Relaxed structures: NbTa on amorphous ZrO2

The learned potential PET-MAD made the oxide and the electrode by melting and quenching. DFT then relaxed the atoms toward forces of 0.1 eV/Å.

A periodic stack of oxide and electrode (Nb34O84Ta33Zr42), relaxed in r2SCAN:
193
Lattice="10.5 0 0 0 10.5 0 0 0 25.4339" pbc="T T T"
Zr 2.053 8.23 0.187
Zr 9.646 0.406 0.286
Zr 2.11 2.76 0.386
Zr 7.505 3.053 0.573
Zr 9.757 5.742 0.652
O 0.723 9.661 0.75
O 3.363 4.223 0.985
O 3.602 6.735 1.013
O 5.828 9.749 1.016
O 0.95 6.775 1.089
O 0.762 4.199 1.311
O 6.249 7.137 1.33
O 3.336 1.415 1.403
O 0.648 1.613 1.447
O 5.986 1.86 1.518
O 3.163 9.258 1.509
O 5.999 4.487 1.553
O 8.583 9.546 1.681
O 8.562 1.638 1.861
O 8.666 4.366 1.866
O 9.027 6.844 2.174
Zr 2.293 5.499 2.25
Zr 4.666 8.097 2.36
Zr 6.989 0.129 2.501
Zr 1.964 0.213 2.47
Zr 7.219 5.909 2.829
Zr 10.187 2.843 2.867
Zr 5.317 3.158 3.084
Zr 9.388 8.493 3.353
O 2.883 7.201 3.505
O 0.691 9.456 3.472
O 5.689 9.357 3.585
O 3.651 4.7 3.656
O 5.486 6.758 3.745
O 0.896 4.556 3.796
O 1.235 1.922 3.9
O 6.283 1.434 3.975
O 3.848 2.298 4.089
O 6.638 4.279 4.095
O 3.097 10.143 4.14
O 7.957 7.194 4.297
O 8.101 9.841 4.261
O 9.259 2.061 4.611
O 0.124 7.506 4.901
Zr 2.087 8.501 5.03
Zr 2.472 3.52 5.085
Zr 4.423 0.734 5.267
Zr 4.129 6.116 5.289
Zr 6.472 8.194 5.296
Zr 10.477 5.543 5.531
Zr 7.711 1.028 5.571
O 4.225 8.194 5.715
O 2.108 5.843 5.913
Zr 0.383 1.338 5.955
O 2.642 1.706 6.139
O 8.645 4.916 6.088
O 4.263 4.221 6.209
O 6.038 6.257 6.165
O 1.115 9.91 6.175
O 6.067 10.149 6.155
O 6.139 2.252 6.264
O 0.672 3.472 6.274
Zr 6.725 4.239 6.395
O 9.226 0.056 6.649
Nb 10.045 8.482 6.851
Ta 4.723 9.274 7.702
Nb 8.886 6.05 7.904
Nb 3.179 1.581 8.114
Nb 1.598 5.99 8.073
Nb 1.92 9.565 8.115
Nb 6.108 1.446 8.18
Ta 10.409 3.237 8.263
Nb 6.1 6.592 8.256
Nb 4.204 4.319 8.35
Ta 8.925 0.95 8.504
Ta 7.732 8.83 8.5
Nb 3.525 7.525 9.345
Ta 7.423 3.872 9.545
Ta 0.125 7.88 9.49
Ta 0.896 0.923 9.859
Nb 3.896 0.008 10.166
Ta 2.144 3.411 10.283
Nb 10.205 5.067 10.259
Nb 5.997 8.772 10.424
Ta 7.955 6.84 10.497
Ta 5.011 2.63 10.574
Nb 5.19 5.477 10.713
Nb 7.038 0.81 10.864
Ta 2.297 6.224 11.147
Nb 9.291 9.695 11.114
Nb 9.29 2.495 11.241
Nb 1.602 9.233 11.624
Ta 10.181 6.988 12.346
Nb 4.158 8.57 12.302
Ta 3.133 1.488 12.423
Nb 8.349 5.043 12.626
Ta 0.979 4.273 12.748
Ta 0.541 1.149 12.924
Ta 7.322 8.399 12.881
Ta 6.541 3.001 12.956
Ta 3.817 4.084 13.005
Nb 5.572 6.069 13.177
Ta 8.42 0.668 13.408
Nb 5.672 0.21 13.64
Nb 2.303 7.263 13.737
Nb 10.265 8.826 14.179
Ta 9.429 3.21 14.514
Nb 2.754 10.246 14.539
Ta 8.054 6.589 14.939
Ta 1.804 2.812 15.028
Ta 5.085 7.952 15.027
Ta 0.237 5.812 15.086
Nb 4.479 2.226 15.26
Ta 3.212 5.326 15.442
Nb 7.649 9.407 15.481
Ta 10.392 0.408 15.744
Nb 6.022 4.733 15.722
Ta 7.468 1.815 15.815
Ta 2.026 8.391 16.481
Ta 5.083 9.934 16.814
Ta 8.42 4.448 17.028
Ta 2.589 1.071 17.115
Nb 9.759 7.802 17.084
Ta 0.038 2.736 17.241
Nb 4.381 6.77 17.471
Nb 6.922 7.361 17.45
Nb 1.322 5.684 17.554
Nb 5.86 2.093 17.671
Nb 3.67 3.784 17.66
Nb 8.203 10.342 17.989
Ta 0.44 10.156 18.366
O 2.596 7.255 18.62
O 10.277 6.652 18.806
O 2.334 0.565 19.151
O 6.88 1.06 19.215
O 8.328 4.31 19.189
O 4.501 5.23 19.16
O 4.87 10.085 19.335
O 1.91 4.519 19.405
O 10.352 2.858 19.479
O 6.934 6.816 19.529
Zr 3.062 9.155 19.482
Zr 1.827 2.405 19.813
Zr 6.424 4.879 19.789
Zr 8.468 2.151 19.916
Zr 10.233 4.927 19.996
Zr 6.249 8.646 20.088
O 0.954 9.346 20.221
Zr 3.063 6.029 20.372
Zr 9.894 8.007 20.392
O 8.234 9.168 20.391
Zr 5.239 1.238 20.628
O 3.643 2.622 20.697
O 6.586 2.919 20.812
O 4.29 7.669 20.976
O 1.214 6.635 21.168
O 9.145 6.248 21.325
O 3.189 9.881 21.61
O 6.29 10.229 21.598
O 9.034 1.265 21.714
O 0.41 4.083 21.746
O 1.462 1.691 21.884
O 6.452 5.296 21.907
O 3.034 4.892 22.029
O 10.055 8.996 22.329
Zr 8.18 9.916 22.441
Zr 1.242 10.212 22.388
O 5.009 1.894 22.595
Zr 3.22 2.901 22.715
O 8.441 3.724 22.672
Zr 6.402 3.432 22.919
O 7.375 8.021 22.868
Zr 1.299 5.593 22.967
Zr 3.987 8.458 22.994
Zr 10.103 2.638 23.067
Zr 8.097 6.036 23.082
O 0.147 0.712 23.91
O 4.589 4.104 23.926
O 2.547 6.958 23.874
O 2.318 9.376 23.912
O 1.529 3.594 23.975
O 10.073 5.564 24.034
O 5.105 9.723 24.073
O 5.299 7.136 24.243
O 3.196 1.661 24.396
O 6.532 1.994 24.546
O 8.116 10.043 24.51
O 7.044 4.694 24.613
O 9.245 2.526 24.988
O 8.317 6.974 25.032
Zr 6.833 8.375 25.032
Zr 4.915 0.898 25.237
Zr 4.979 5.441 25.379

A periodic stack of oxide and electrode (Nb34O84Ta33Zr42), relaxed in r2SCAN:
193
Lattice="10.5 0 0 0 10.5 0 0 0 25.7646" pbc="T T T"
Zr 0.528 0.037 0.043
O 8.209 7.105 0.016
Zr 6.434 8.361 0.021
Zr 8.074 1.493 0.221
Zr 6.421 5.165 0.222
O 10.42 8.5 0.199
Zr 3.763 10.277 0.449
Zr 3.784 3.103 0.515
O 10.383 5.188 0.615
O 10.068 1.911 0.845
O 7.603 3.509 0.843
O 7.745 9.984 0.865
O 1.811 3.088 1.083
O 5.91 6.867 1.421
O 5.254 9.322 1.423
O 2.052 0.393 1.505
Zr 9.703 6.798 1.459
O 2.882 8.369 1.456
O 4.782 4.528 1.604
O 4.561 1.471 1.69
O 10.335 10.294 2.301
O 7.599 1.47 2.428
O 8.304 5.517 2.489
Zr 0.903 2.035 2.585
Zr 4.443 7.718 2.598
Zr 8.345 9.971 2.839
Zr 8.065 3.51 2.904
Zr 1.574 9.211 2.869
O 0.656 7.348 2.955
O 8.485 7.958 3.035
O 9.94 3.092 3.443
O 2.655 3.196 3.442
Zr 5.54 1.117 3.494
O 3.121 6.25 3.5
Zr 4.177 4.537 3.598
O 6.013 3.244 3.674
O 3.549 9.181 3.727
O 6.493 9.855 3.855
O 5.707 6.419 4.216
O 1.38 0.893 4.256
Zr 7.859 6.549 4.36
O 8.936 10.455 4.81
O 4.021 1.076 4.866
O 7.961 4.469 4.867
Zr 1.429 6.644 4.903
O 1.242 8.935 4.97
O 6.676 1.423 5.38
Zr 2.459 2.458 5.395
O 9.855 6.309 5.447
O 4.307 3.85 5.505
O 1.529 4.575 5.61
Zr 3.248 9.72 5.705
Zr 0.103 0.063 5.927
Zr 6.356 3.324 5.865
O 3.149 7.376 5.952
O 7.268 7.734 5.959
Zr 7.191 10.002 5.988
O 0.26 2.281 6.168
Zr 9.798 4.194 6.204
O 5.143 9.142 6.161
Zr 5.24 6.979 6.319
O 2.217 0.754 6.843
O 6.114 5.194 6.899
O 8.078 3.44 7.144
O 9.093 9.176 7.09
Ta 2.075 4.511 7.641
Nb 10.068 7.199 7.565
Ta 2.325 7.274 7.9
Ta 3.683 1.877 8.214
Nb 0.767 2.08 8.246
Nb 7.516 8.235 8.236
Nb 4.6 4.522 8.309
Nb 4.957 9.257 8.326
Nb 7.569 5.323 8.443
Nb 2.132 9.935 8.604
Nb 9.767 10.25 8.796
Nb 8.45 2.475 8.93
Ta 6.447 0.778 9.122
Ta 10.457 4.891 9.317
Ta 0.68 7.781 10.24
Nb 2.906 5.741 10.304
Ta 8.628 7.066 10.425
Ta 2.235 3.192 10.474
Nb 5.37 3.407 10.463
Nb 5.918 6.247 10.518
Nb 3.902 0.745 10.566
Ta 3.426 8.425 10.586
Nb 6.077 9.102 10.894
Ta 8.181 4.377 11.12
Nb 8.658 10.022 11.092
Ta 10.046 2.312 11.233
Ta 1.112 10.352 11.529
Ta 7.257 1.761 12.001
Ta 0.32 5.185 12.122
Nb 1.941 7.433 12.747
Ta 3.373 4.729 12.758
Ta 9.917 8.377 12.826
Ta 4.535 2.03 12.935
Ta 4.96 7.066 12.964
Nb 3.614 9.773 13.021
Ta 1.457 2.086 13.174
Ta 6.303 4.37 13.194
Ta 7.946 6.472 13.201
Ta 6.945 9.535 13.432
Ta 9.325 0.651 13.996
Nb 9.219 3.528 13.966
Nb 0.043 6.345 14.832
Ta 1.209 9.599 14.784
Ta 6.561 2.107 14.878
Nb 1.759 4.311 14.924
Ta 3.052 7.126 15.094
Nb 4.634 9.635 15.246
Nb 3.439 1.791 15.314
Ta 4.659 4.653 15.358
Ta 8.762 8.32 15.398
Nb 6.17 7.182 15.462
Ta 0.63 1.834 15.949
Nb 7.614 4.795 15.987
Nb 7.274 10.446 16.273
Nb 8.646 2.343 16.944
Nb 0.142 4.389 17.103
Nb 1.093 7.773 17.086
Nb 9.98 10.06 17.256
Nb 3.078 5.471 17.549
Ta 9.107 6.557 17.496
Nb 2.246 0.033 17.613
Ta 5.699 3.098 17.564
Nb 4.06 8.196 17.606
Ta 4.993 0.345 17.724
Nb 2.881 2.803 17.742
Ta 6.884 8.292 18.017
Nb 5.648 5.77 18.386
O 2.316 7.167 18.741
O 1.49 4.224 18.785
O 7.714 6.524 19.107
Zr 0.274 1.894 19.232
O 8.661 2.366 19.193
O 9.746 10.455 19.318
Zr 7.611 0.481 19.529
O 6.044 3.786 19.464
O 1.764 0.328 19.588
O 5.573 0.84 19.626
Zr 8.064 4.331 19.635
O 3.254 2.436 19.822
Zr 0.695 5.97 19.766
O 7.501 8.971 19.785
O 10.153 7.737 20.337
Zr 3.719 7.491 20.41
Zr 3.705 0.476 20.451
O 5.107 6.023 20.49
Zr 3.898 4.163 20.601
O 9.828 4.794 20.805
Zr 0.498 9.674 20.9
O 2.457 5.688 20.978
Zr 8.239 7.416 21.002
O 2.023 8.375 21.274
O 10.406 1.393 21.386
O 7.485 5.505 21.413
O 4.44 9.278 21.574
O 7.535 0.325 21.745
O 7.887 2.932 22.056
O 6.561 7.949 22.055
O 2.275 0.174 22.21
O 2.562 3.462 22.16
O 5.017 4.254 22.325
O 4.82 1.379 22.42
O 9.821 9.488 22.528
Zr 5.874 6.125 22.716
Zr 9.091 1.196 22.834
Zr 8.953 4.632 22.822
O 3.898 6.887 22.756
Zr 6.031 9.912 22.802
O 9.056 6.806 22.919
Zr 2.256 5.425 23.182
Zr 2.837 8.69 23.223
Zr 2.688 1.825 23.286
Zr 6.164 2.85 23.269
O 0.368 4.736 23.522
O 1.538 7.266 23.72
O 7.2 4.797 23.905
O 7.422 9.028 24.099
Zr 9.294 8.316 24.22
O 6.914 1.241 24.299
O 9.183 2.893 24.253
O 1.045 1.679 24.403
O 4.785 9.344 24.484
O 9.349 0.196 24.7
O 2.587 4.137 24.737
O 5.73 6.673 24.7
O 2.177 9.785 24.849
O 3.772 1.491 25
O 5.327 3.676 25.017
Zr 0.469 3.571 25.306

A periodic stack of oxide and electrode (Nb34O84Ta33Zr42), relaxed in r2SCAN:
193
Lattice="10.5 0 0 0 10.5 0 0 0 26.1499" pbc="T T T"
O 3.827 0.061 0.111
Zr 7.594 2.501 0.063
Zr 1.329 5.742 0.208
O 4.06 7.665 0.347
O 0.414 0.734 0.511
O 8.213 0.712 0.713
Zr 1.67 2.368 0.691
O 5.721 4.942 0.735
O 5.687 1.888 0.77
O 7.233 7.211 0.766
O 1.636 7.613 1.119
O 6.135 9.585 1.342
Zr 7.97 5.431 1.442
O 9.896 6.077 1.504
Zr 4.463 3.64 1.66
O 2.047 4.352 1.739
O 8.859 9.052 1.703
O 8.192 3.344 1.883
O 3.233 1.783 2.065
Zr 9.641 0.58 2.18
Zr 5.045 0.523 2.343
Zr 3.334 7.766 2.453
Zr 10.441 7.839 2.506
O 0.679 2.031 2.617
O 5.332 7.231 2.636
O 3.347 9.688 2.7
Zr 7.029 8.414 2.907
O 5.512 2.546 3.087
O 0.531 9.825 3.072
O 4.11 4.666 3.436
O 7.134 5.204 3.433
Zr 2.101 0.801 3.627
O 1.452 6.821 3.559
O 8.544 1.383 3.686
Zr 1.365 4.369 3.81
O 8.903 7.561 3.781
O 6.485 10.184 3.773
Zr 8.108 3.419 3.93
O 9.934 4.194 4.156
O 4.146 0.847 4.476
O 2.39 2.771 4.497
Zr 5.352 6.181 4.474
O 3.748 7.46 4.527
Zr 4.461 2.953 4.85
O 6.642 7.676 4.857
Zr 7.442 0.721 5.41
O 6.735 2.635 5.352
O 1.789 0.061 5.493
O 1.957 5.199 5.589
Zr 2.021 7.308 5.651
O 5.034 4.66 5.87
Zr 8.479 7.506 5.88
O 8.561 9.582 6.019
O 9.344 1.477 6.193
O 0.161 8.094 6.172
Zr 3.826 10.491 6.452
Zr 0.06 10.316 6.646
O 4.048 2.074 6.864
O 7.254 6.055 6.905
O 5.917 0.17 6.97
O 2.895 8.723 7.015
Ta 2.284 5.189 7.587
Ta 5.511 5.195 7.745
Nb 8.86 2.337 7.997
Nb 8.713 4.995 8.048
Ta 0.102 7.061 8.086
Nb 7.875 9.824 8.099
Ta 5.837 2.078 8.153
Ta 3.834 7.391 8.318
Nb 2.857 1.96 8.707
Ta 7.106 7.354 8.673
Ta 2.148 9.68 8.959
Nb 5.434 9.796 9.22
Nb 0.645 4.077 9.382
Ta 0.173 1.171 9.525
Nb 3.88 4.487 9.855
Ta 9.894 9.064 9.963
Ta 6.852 4.103 10.068
Ta 1.756 6.773 10.13
Ta 7.604 1.083 10.203
Ta 9.207 6.268 10.447
Nb 5.382 6.681 10.633
Ta 4.676 1.714 10.765
Ta 9.352 3.252 11.222
Nb 7.468 8.621 11.209
Ta 3.7 9.064 11.316
Ta 2.103 3.172 11.51
Nb 1.514 0.239 11.711
Ta 9.181 0.231 12.325
Nb 0.136 7.984 12.436
Nb 6.935 2.515 12.514
Nb 7.818 5.711 12.516
Ta 2.911 6.383 12.466
Nb 4.953 4.497 12.598
Ta 6.003 10.448 12.675
Nb 0.335 5.077 12.847
Ta 5.322 7.788 13.285
Nb 3.602 1.519 13.375
Ta 0.443 2.224 13.722
Ta 3.034 9.131 14.124
Nb 2.687 4.107 14.215
Nb 8.674 3.58 14.485
Nb 7.778 8.768 14.487
Ta 0.386 9.902 14.461
Nb 8.117 0.782 14.867
Nb 5.904 3.295 14.89
Ta 6.86 6.066 14.898
Ta 1.486 6.954 14.986
Nb 9.502 6.507 15.082
Nb 4.073 6.124 15.242
Ta 5.077 0.39 15.457
Ta 2.078 1.183 15.847
Nb 0.745 4.275 16.015
Ta 5.362 8.147 16.376
Nb 3.897 3.185 16.555
Ta 9.768 1.79 16.73
Nb 9.678 9.086 16.718
Nb 8.692 4.559 16.98
Nb 2.601 8.748 16.986
Nb 6.702 2.296 17.384
Ta 5.827 5.33 17.363
Nb 7.034 10.126 17.42
Nb 7.988 7.194 17.544
Ta 3.022 5.814 17.757
Ta 0.417 6.691 17.845
Nb 3.833 0.735 18.025
Nb 0.815 10.459 18.186
Nb 1.444 2.866 18.287
O 4.896 5.829 19.113
O 6.506 2.796 19.437
O 6.823 9.628 19.384
Zr 4.487 3.678 19.485
O 2.47 4.421 19.512
Zr 5.348 7.921 19.537
O 7.703 7.392 19.631
O 0.933 6.657 19.761
O 4.267 1.617 20.029
Zr 8.484 3.517 19.981
O 0.164 3.103 20.083
O 0.134 9.881 20.093
Zr 8.681 9.233 20.217
Zr 6.303 0.882 20.273
Zr 1.822 8.44 20.573
O 8.514 1.521 20.721
O 9.484 5.204 20.776
O 3.608 7.517 20.754
Zr 0.529 1.277 21.035
Zr 1.007 4.817 20.967
O 7.032 4.64 21.057
O 4.925 9.937 21.224
O 4.621 4.498 21.476
Zr 7.928 6.373 21.455
O 2.119 10.334 21.516
O 2.091 2.402 21.718
O 6.037 7.421 21.766
O 9.169 8.075 21.765
Zr 3.638 1.073 21.941
O 7.447 10.043 21.884
O 6.036 1.775 22.151
O 1.198 7.668 22.291
O 2.409 5.246 22.444
Zr 4.106 6.313 22.352
O 10 0.655 22.735
Zr 6.02 3.77 22.762
O 8.14 3.381 22.858
O 0.421 3.907 22.908
Zr 8.006 1.316 23.037
Zr 5.853 9.216 22.965
O 8.687 6.137 23.34
O 4.018 2.686 23.432
Zr 10.191 7.766 23.578
O 4.173 10.425 23.717
O 5.477 5.458 23.823
O 4.18 7.82 23.806
Zr 2.252 3.717 23.936
Zr 9.456 4.403 24.161
O 6.753 0.139 24.449
O 1.769 1.679 24.638
O 6.356 2.729 24.608
O 1.317 9.181 24.554
Zr 0.202 0.427 24.669
O 6.57 8.077 24.656
O 9.086 1.983 24.776
O 0.12 6.247 24.832
O 9.26 9.246 24.764
Zr 4.693 1.524 25.063
O 2.816 5.408 25.104
Zr 3.204 9.041 25.153
O 0.682 3.82 25.626
Zr 5.487 6.583 25.562
O 8.215 4.503 25.79
O 3.482 3.004 25.981
Zr 7.6 9.287 26.009

A periodic stack of oxide and electrode (Nb34O84Ta33Zr42), relaxed in r2SCAN:
193
Lattice="10.5 0 0 0 10.5 0 0 0 26.3242" pbc="T T T"
O 4.152 2.62 0.225
Zr 3.756 7.5 0.206
O 2.134 0.425 0.399
Zr 8.699 9.305 0.402
Zr 6.603 5.823 0.502
O 4.789 9.291 0.57
O 8.138 2.619 0.732
O 0.914 2.996 0.717
Zr 9.618 4.344 0.655
O 10.112 0.37 1.027
Zr 6.109 2.476 1.249
O 0.387 5.667 1.226
O 7.343 7.977 1.175
O 2.124 8.164 1.232
O 4.864 6.508 1.563
O 2.866 4.427 1.725
O 9.986 8.426 1.746
O 7.65 10.487 1.814
O 5.899 4.341 1.994
O 8.155 5.517 2.005
Zr 1.178 9.822 1.969
O 5.025 0.986 2.115
Zr 5.885 9.473 2.332
Zr 9.027 1.484 2.549
O 9.704 3.409 2.671
Zr 1.216 6.778 2.661
Zr 1.44 3.202 2.863
Zr 8.44 7.422 3.04
O 0.891 1.089 3.122
O 7.168 2.306 3.202
Zr 4.077 5.1 3.202
O 4.034 9.581 3.365
O 3.171 6.928 3.471
O 3.381 2.743 3.624
Zr 7.439 4.336 3.618
O 6.564 8.109 3.621
O 1.479 4.995 3.736
O 1.295 8.822 3.758
O 10.187 6.765 3.942
Zr 4.242 1.006 4.176
O 6.231 0.11 4.455
O 9.147 1.159 4.537
O 5.601 4.446 4.482
O 8.865 8.807 4.523
O 7.801 6.093 4.619
Zr 3.132 8.433 4.868
O 0.941 2.904 5.018
O 2.645 0.139 5.257
Zr 0.585 0.937 5.286
O 3.41 5.151 5.275
Zr 7.296 1.6 5.516
O 7.936 3.572 5.504
Zr 7.015 8.878 5.569
Zr 1.494 4.726 5.85
Zr 10.227 7.841 5.776
O 5.01 8.336 5.8
O 5.048 1.961 5.92
O 1.729 7.148 5.997
Zr 4.589 3.98 6.325
O 10.123 5.528 6.429
O 7.99 10.473 6.504
Zr 8.032 5.445 6.586
O 0.288 9.716 6.556
O 8.383 7.582 6.761
O 2.664 3.42 7.149
O 6.214 4.781 7.258
Nb 2.294 10.203 7.39
Ta 4.862 8.633 7.796
Nb 4.795 1.185 8.028
Nb 2.417 7.392 7.962
Nb 7.323 0.006 8.364
Ta 1.517 2.106 8.397
Nb 10.399 4.774 8.398
Nb 6.78 3.138 8.673
Ta 5.568 6.121 8.758
Ta 8.018 7.855 8.798
Nb 2.85 4.722 8.853
Ta 10.422 9.701 8.969
Ta 9.187 2.392 9.774
Nb 2.812 9.78 9.823
Ta 8.351 5.323 9.897
Ta 0.573 6.994 9.988
Ta 3.147 2.098 10.525
Nb 5.012 4.187 10.456
Ta 5.81 8.735 10.491
Ta 5.889 1.003 10.705
Ta 1.009 4.218 10.785
Ta 3.484 6.943 10.804
Ta 8.495 0.028 11.147
Nb 0.646 1.12 11.138
Nb 7.146 3.337 11.749
Ta 8.933 7.788 11.657
Ta 6.469 6.313 11.933
Nb 0.955 8.915 11.927
Ta 3.819 9.936 12.223
Nb 9.273 5.093 12.503
Nb 4.556 2.132 12.732
Ta 1.347 6.293 13.047
Ta 6.844 8.975 13.039
Ta 4.19 4.858 13.057
Nb 9.434 2.426 13.154
Ta 1.615 3.454 13.266
Ta 4.242 7.445 13.456
Nb 1.943 0.733 13.791
Nb 6.913 1.116 13.843
Nb 9.52 10.317 13.816
Ta 9.471 7.661 14.442
Ta 6.919 3.754 14.538
Nb 1.888 8.684 14.7
Ta 4.778 10.006 14.844
Nb 3.859 2.516 15.105
Nb 6.962 6.492 15.114
Ta 9.735 4.783 15.18
Nb 2.339 4.926 15.562
Ta 0.817 2.273 15.683
Ta 7.378 9.28 15.916
Nb 8.625 1.852 16.186
Nb 4.115 7.634 16.308
Ta 0.803 6.855 16.399
Nb 10.269 9.787 16.4
Nb 5.032 4.778 16.452
Ta 2.878 0.333 16.583
Ta 5.934 1.754 16.819
Nb 7.618 4.458 17.347
Nb 8.989 7.174 17.52
Ta 2.937 2.963 17.666
Nb 0.226 4.085 17.811
Ta 5.148 9.613 17.823
Nb 1.953 8.761 18.012
Nb 0.551 0.921 18.234
Nb 2.92 5.944 18.189
Nb 6.438 7.07 18.265
Nb 7.79 0.017 18.358
O 7.021 5.124 19.337
Zr 5.146 4.264 19.485
O 2.027 7.419 19.64
O 1.367 9.951 19.643
O 4.25 9.365 19.698
O 3.587 2.732 19.758
O 0.201 4.635 19.807
O 9.465 7.092 19.888
Zr 3.245 0.657 20.005
O 3.528 5.367 20.219
O 5.868 7.445 20.34
O 7.725 0.421 20.394
Zr 8.832 5.143 20.351
Zr 1.932 3.837 20.482
Zr 9.674 1.443 20.692
O 8.339 3.032 20.707
Zr 3.82 7.41 20.793
Zr 0.348 8.294 20.806
Zr 6.138 9.528 20.823
O 5.232 0.89 21.092
O 5.722 3.902 21.52
Zr 6.758 2.093 21.636
O 10.065 10.088 21.55
O 0.55 2.654 21.673
O 2.472 0.483 21.8
O 2.013 7.859 22.193
O 4.512 8.892 22.192
O 1.845 4.84 22.311
O 9.253 4.938 22.456
O 9.792 7.851 22.614
O 4.438 6.34 22.661
O 7.106 9.11 22.741
O 8.341 1.252 22.899
Zr 0.326 3.822 23.3
Zr 2.59 9.727 23.256
Zr 9.066 9.746 23.33
O 6.986 6.207 23.353
O 6.357 2.673 23.553
Zr 5.592 4.58 23.552
Zr 5.642 7.803 23.558
Zr 2.529 6.203 23.744
Zr 9.049 6.447 23.936
O 3.723 4.436 24.222
O 0.765 10.289 24.188
O 3.91 0.24 24.318
O 0.484 5.665 24.329
O 3.395 8.039 24.484
O 1.643 2.702 24.597
Zr 7.734 2.073 24.897
O 8.734 8.319 24.924
O 9.622 3.035 24.955
O 8.908 0.37 25.21
O 5.586 6.982 25.426
Zr 0.501 1.283 25.577
O 6.327 4.189 25.602
O 8.529 5.632 25.777
O 2.668 5.93 25.815
O 6.228 1.163 25.923
Zr 2.702 3.872 26.052
Zr 4.156 0.595 26.173
